Relaxed structures from a DFT study of cyclo[CCCH(O)CHCH] adsorbed on Ir(211)

They can include metastable forms and reference structures, such as a clean host or a free molecule. Learned potentials proposed many of the starting structures, and made any amorphous part.

A slab (C5H3Ir72O), relaxed in rev-vdW-DF2 with the first 36 atoms held:
81
Lattice="10.5678 0 0 -2.1136 10.3543 0 0 0 25" pbc="T T F"
Ir 9.511 0.863 6
Ir 7.397 2.589 6
Ir 5.284 4.314 6
Ir 3.17 6.04 6
Ir 1.057 7.766 6
Ir -1.057 9.492 6
Ir 3.523 0 6.788
Ir 1.409 1.726 6.788
Ir -0.705 3.451 6.788
Ir 7.75 5.177 6.788
Ir 5.636 6.903 6.788
Ir 3.523 8.629 6.788
Ir 5.988 0.863 7.575
Ir 3.875 2.589 7.575
Ir 1.761 4.314 7.575
Ir -0.352 6.04 7.575
Ir 8.102 7.766 7.575
Ir 5.988 9.492 7.575
Ir 0 0 8.363
Ir 8.454 1.726 8.363
Ir 6.341 3.451 8.363
Ir 4.227 5.177 8.363
Ir 2.114 6.903 8.363
Ir 0 8.629 8.363
Ir 2.466 0.863 9.151
Ir 0.352 2.589 9.151
Ir 8.806 4.314 9.151
Ir 6.693 6.04 9.151
Ir 4.579 7.766 9.151
Ir 2.466 9.492 9.151
Ir 7.045 0 9.938
Ir 4.932 1.726 9.938
Ir 2.818 3.451 9.938
Ir 0.705 5.177 9.938
Ir -1.409 6.903 9.938
Ir 7.045 8.629 9.938
Ir 9.494 0.851 10.701
Ir 7.394 2.588 10.706
Ir 5.285 4.303 10.704
Ir 3.162 6.013 10.702
Ir 1.038 7.745 10.705
Ir -1.063 9.47 10.71
Ir 1.396 1.695 11.481
Ir 9.842 3.431 11.465
Ir 7.731 5.16 11.461
Ir 5.621 6.88 11.462
Ir 3.494 8.608 11.47
Ir 1.392 10.336 11.473
Ir 5.988 0.875 12.246
Ir 5.994 9.503 12.248
Ir 3.879 2.578 12.252
Ir 1.755 4.322 12.275
Ir -0.359 6.049 12.272
Ir 8.107 7.778 12.255
Ir 2.164 6.861 13.037
Ir 10.521 0.026 13.057
Ir 8.446 1.733 13.138
Ir 6.341 3.441 13.15
Ir 4.241 5.158 13.141
Ir 0.024 8.593 13.173
Ir 0.342 2.608 13.795
Ir 8.81 4.325 13.788
Ir 6.67 6.017 13.789
Ir 4.591 7.744 13.778
Ir 2.39 0.855 13.92
Ir 2.512 9.45 13.893
Ir 4.885 1.663 14.506
Ir 2.783 3.366 14.498
Ir 0.683 5.164 14.547
Ir 6.966 8.588 14.506
Ir 4.894 10.282 14.501
Ir 9.061 6.841 14.595
C 1.091 8.719 15.117
C -0.086 9.558 15.093
C -1.155 8.872 15.868
O 1.421 6.327 15.955
C 0.897 7.606 16.175
H 8.56 9.401 16.309
C -0.629 7.624 16.369
H 1.392 7.986 17.097
H -1.042 7.15 17.265

A slab (C5H3Ir72O), relaxed in rev-vdW-DF2 with the first 36 atoms held:
81
Lattice="10.5678 0 0 -2.1136 10.3543 0 0 0 25" pbc="T T F"
Ir 9.511 0.863 6
Ir 7.397 2.589 6
Ir 5.284 4.314 6
Ir 3.17 6.04 6
Ir 1.057 7.766 6
Ir -1.057 9.492 6
Ir 3.523 0 6.788
Ir 1.409 1.726 6.788
Ir -0.705 3.451 6.788
Ir 7.75 5.177 6.788
Ir 5.636 6.903 6.788
Ir 3.523 8.629 6.788
Ir 5.988 0.863 7.575
Ir 3.875 2.589 7.575
Ir 1.761 4.314 7.575
Ir -0.352 6.04 7.575
Ir 8.102 7.766 7.575
Ir 5.988 9.492 7.575
Ir 0 0 8.363
Ir 8.454 1.726 8.363
Ir 6.341 3.451 8.363
Ir 4.227 5.177 8.363
Ir 2.114 6.903 8.363
Ir 0 8.629 8.363
Ir 2.466 0.863 9.151
Ir 0.352 2.589 9.151
Ir 8.806 4.314 9.151
Ir 6.693 6.04 9.151
Ir 4.579 7.766 9.151
Ir 2.466 9.492 9.151
Ir 7.045 0 9.938
Ir 4.932 1.726 9.938
Ir 2.818 3.451 9.938
Ir 0.705 5.177 9.938
Ir -1.409 6.903 9.938
Ir 7.045 8.629 9.938
Ir 9.498 0.845 10.7
Ir 7.378 2.574 10.704
Ir 5.269 4.308 10.71
Ir 3.158 6.022 10.718
Ir 1.05 7.751 10.707
Ir -1.058 9.471 10.697
Ir 1.37 1.696 11.51
Ir 9.839 3.411 11.472
Ir 7.729 5.155 11.457
Ir 5.609 6.881 11.462
Ir 3.504 8.601 11.462
Ir 1.387 10.34 11.5
Ir -0.34 6.042 12.239
Ir 8.107 7.757 12.242
Ir 5.986 9.488 12.239
Ir 5.998 0.862 12.262
Ir 3.849 2.565 12.263
Ir 1.744 4.294 12.266
Ir 8.47 1.743 13.125
Ir 6.333 3.447 13.112
Ir 4.23 5.175 13.137
Ir 2.125 6.91 13.14
Ir 0.003 8.609 13.076
Ir -2.101 10.344 13.104
Ir 8.783 4.354 13.768
Ir 6.677 5.996 13.781
Ir 4.569 7.773 13.802
Ir 2.482 9.48 13.793
Ir 2.46 0.846 13.88
Ir 0.352 2.666 14.023
Ir 4.908 1.678 14.508
Ir 2.843 3.432 14.516
Ir 0.654 5.22 14.508
Ir 9.108 6.844 14.5
Ir 7.019 8.537 14.49
Ir 4.929 10.345 14.538
C 8.848 0.957 15.091
C 7.831 10.321 15.086
O 1.822 0.147 15.672
C 9.402 2.154 15.751
C 0.511 0.436 16.044
C 0.198 1.934 16.1
H 8.794 2.998 16.09
H 0.726 2.564 16.818
H -1.75 10.341 17.05

A slab (C5H3Ir72O), relaxed in rev-vdW-DF2 with the first 36 atoms held:
81
Lattice="10.5678 0 0 -2.1136 10.3543 0 0 0 25" pbc="T T F"
Ir 9.511 0.863 6
Ir 7.397 2.589 6
Ir 5.284 4.314 6
Ir 3.17 6.04 6
Ir 1.057 7.766 6
Ir -1.057 9.492 6
Ir 3.523 0 6.788
Ir 1.409 1.726 6.788
Ir -0.705 3.451 6.788
Ir 7.75 5.177 6.788
Ir 5.636 6.903 6.788
Ir 3.523 8.629 6.788
Ir 5.988 0.863 7.575
Ir 3.875 2.589 7.575
Ir 1.761 4.314 7.575
Ir -0.352 6.04 7.575
Ir 8.102 7.766 7.575
Ir 5.988 9.492 7.575
Ir 0 0 8.363
Ir 8.454 1.726 8.363
Ir 6.341 3.451 8.363
Ir 4.227 5.177 8.363
Ir 2.114 6.903 8.363
Ir 0 8.629 8.363
Ir 2.466 0.863 9.151
Ir 0.352 2.589 9.151
Ir 8.806 4.314 9.151
Ir 6.693 6.04 9.151
Ir 4.579 7.766 9.151
Ir 2.466 9.492 9.151
Ir 7.045 0 9.938
Ir 4.932 1.726 9.938
Ir 2.818 3.451 9.938
Ir 0.705 5.177 9.938
Ir -1.409 6.903 9.938
Ir 7.045 8.629 9.938
Ir 9.489 0.843 10.715
Ir 7.378 2.563 10.719
Ir 5.267 4.291 10.72
Ir 3.157 6.021 10.717
Ir 1.043 7.75 10.714
Ir -1.065 9.466 10.71
Ir 9.845 3.429 11.448
Ir 5.618 6.877 11.446
Ir 1.386 1.694 11.457
Ir 7.729 5.147 11.464
Ir 3.505 8.604 11.461
Ir 1.375 10.313 11.478
Ir -0.344 6.035 12.235
Ir 8.095 7.777 12.235
Ir 5.993 0.861 12.259
Ir 3.875 2.601 12.261
Ir 1.755 4.336 12.265
Ir 6.022 9.476 12.3
Ir 0.019 0.005 13.079
Ir 6.351 3.464 13.137
Ir 4.211 5.181 13.137
Ir 2.123 6.918 13.106
Ir 8.469 1.704 13.156
Ir 0.019 8.662 13.331
Ir 2.461 0.91 13.792
Ir 0.346 2.593 13.781
Ir 8.813 4.21 13.76
Ir 6.607 6.044 13.773
Ir 4.604 7.772 13.792
Ir 2.495 9.489 13.789
Ir 8.985 6.689 14.448
Ir 4.89 1.675 14.504
Ir 2.758 3.415 14.506
Ir 4.869 10.318 14.509
Ir 0.691 5.205 14.587
Ir 7.074 8.595 14.588
C -0.264 8.084 15.248
C 0.177 6.794 15.78
O 8.183 9.098 16.137
C -0.976 8.873 16.361
H -0.514 9.871 16.509
C -0.154 6.812 17.219
C -0.788 7.96 17.555
H 0.044 5.976 17.89
H -1.195 8.207 18.535
